Relaxed surfaces of AgSbLi2S4 (I-42m)

Miller indices refer to the conventional cell with roughly a = 5.7 Å, c = 11.3 Å. A slab's termination, or an adsorbate's site, needn't be the most stable one. Unless it was free, the lattice is the bulk crystal's, which may come from another functional.

A (101) slab (3 Ag, 6 Li, 12 S and 3 Sb atoms), relaxed in r2SCAN with the first 10 atoms held:
24
Lattice="5.7484 0 0 -2.8742 6.1322 0 0 0 28.9349" pbc="T T F"
S 1.343 5.387 11.579
Ag 2.874 3.438 12.278
S 1.343 1.489 12.977
Li 0 5.83 13.547
S -1.343 3.952 14.284
Sb 0 2.091 14.817
S 4.405 0.229 15.35
Li 2.874 4.483 16.086
S 1.343 2.693 16.657
Ag 2.874 0.744 17.356
S 0.976 4.271 7.626
Ag 2.706 5.775 8.102
Li 2.621 2.718 8.496
S 1.546 0.737 9.249
Sb -0.056 4.855 9.748
S 4.28 2.987 10.163
Li -0.082 1.177 11.11
S -1.534 4.945 17.971
Li -0.012 3.22 18.686
S 4.443 1.272 19.276
Sb 2.905 5.523 19.896
S 1.534 3.719 20.416
Li 2.736 1.701 20.918
S -1.538 6.072 21.694

A (001) slab (3 Ag, 6 Li, 12 S and 3 Sb atoms), relaxed in r2SCAN:
24
Lattice="5.7484 0 0 0 5.7484 0 0 0 30.6507" pbc="T T F"
Li 0 2.874 7.952
S 4.066 1.433 8.49
S 1.683 4.315 8.49
Ag 0 0 9.856
Sb 2.874 2.874 9.919
S 1.498 1.544 11.301
S 4.25 4.204 11.301
Li 2.874 0 12.591
Li 0 2.874 12.646
S 4.4 1.339 13.931
S 1.349 4.41 13.931
Sb 0 0 15.325
Ag 2.874 2.874 15.325
S 1.349 1.339 16.72
S 4.4 4.41 16.72
Li 0 2.874 18.005
Li 2.874 0 18.06
S 4.25 1.544 19.349
S 1.498 4.204 19.349
Sb 2.874 2.874 20.732
Ag 0 0 20.795
S 1.683 1.433 22.161
S 4.066 4.315 22.161
Li 0 2.874 22.699

A (112) slab (8 Ag, 16 Li, 32 S and 8 Sb atoms), relaxed in r2SCAN with the first 16 atoms held:
64
Lattice="8.1295 0 0 0 13.5447 0 0 0 27.4048" pbc="T T F"
S 4.065 4.904 13.645
S 4.065 11.677 13.645
S 1.9 1.662 13.702
S 6.23 1.662 13.702
S 1.9 8.434 13.702
S 6.23 8.434 13.702
S 0 5.063 13.857
S 0 11.836 13.857
Sb 0 0.547 14.539
Ag 4.065 0.547 14.539
Li 2.032 3.933 14.539
Li 6.097 3.933 14.539
Sb 0 7.319 14.539
Ag 4.065 7.319 14.539
Li 2.032 10.705 14.539
Li 6.097 10.705 14.539
S 1.618 10.177 6.923
S 6.102 3.33 7.089
S 1.751 3.423 7.072
S 8.073 0.094 7.237
S 7.903 7.015 7.248
Sb 7.702 9.277 7.928
Sb 8.02 2.313 8.002
Li 6.262 5.546 8.019
Li 1.522 5.638 8.044
Li 1.709 12.287 8.03
Ag 3.899 2.916 8.183
Li 6.428 12.27 8.176
Ag 3.06 9.554 8.651
S 0.102 9.169 10.324
S 8.088 2.418 10.381
S 5.923 5.948 10.384
S 2.156 5.96 10.397
S 2.178 12.713 10.394
S 5.967 12.729 10.445
S 4.027 2.573 10.692
S 4.187 9.333 10.708
Li 1.963 1.45 11.275
Li 6.1 1.475 11.284
Ag 8.102 4.837 11.281
Sb 4.041 4.854 11.294
Li 2.034 8.197 11.301
Li 6.307 8.193 11.294
Ag 0 11.478 11.301
Sb 4.063 11.633 11.301
S 0.018 0.614 16.912
S 2.163 4.174 16.932
S 0.024 7.378 16.878
S 5.877 11.023 16.871
S 5.886 4.334 16.979
S 4.089 0.859 17.074
S 4.139 7.574 17.068
Ag 8.034 3.16 17.17
S 2.013 10.821 17.231
Li 2.115 6.449 17.528
Li 2.135 13.206 17.56
Li 6.036 13.268 17.635
Sb 4.079 9.799 17.848
Sb 4.061 3.101 17.948
Ag 7.855 9.778 17.919
Li 6.101 6.645 18.1
S 6.601 8.551 19.794
S 4.041 3.116 20.179
S 4.855 9.536 20.156
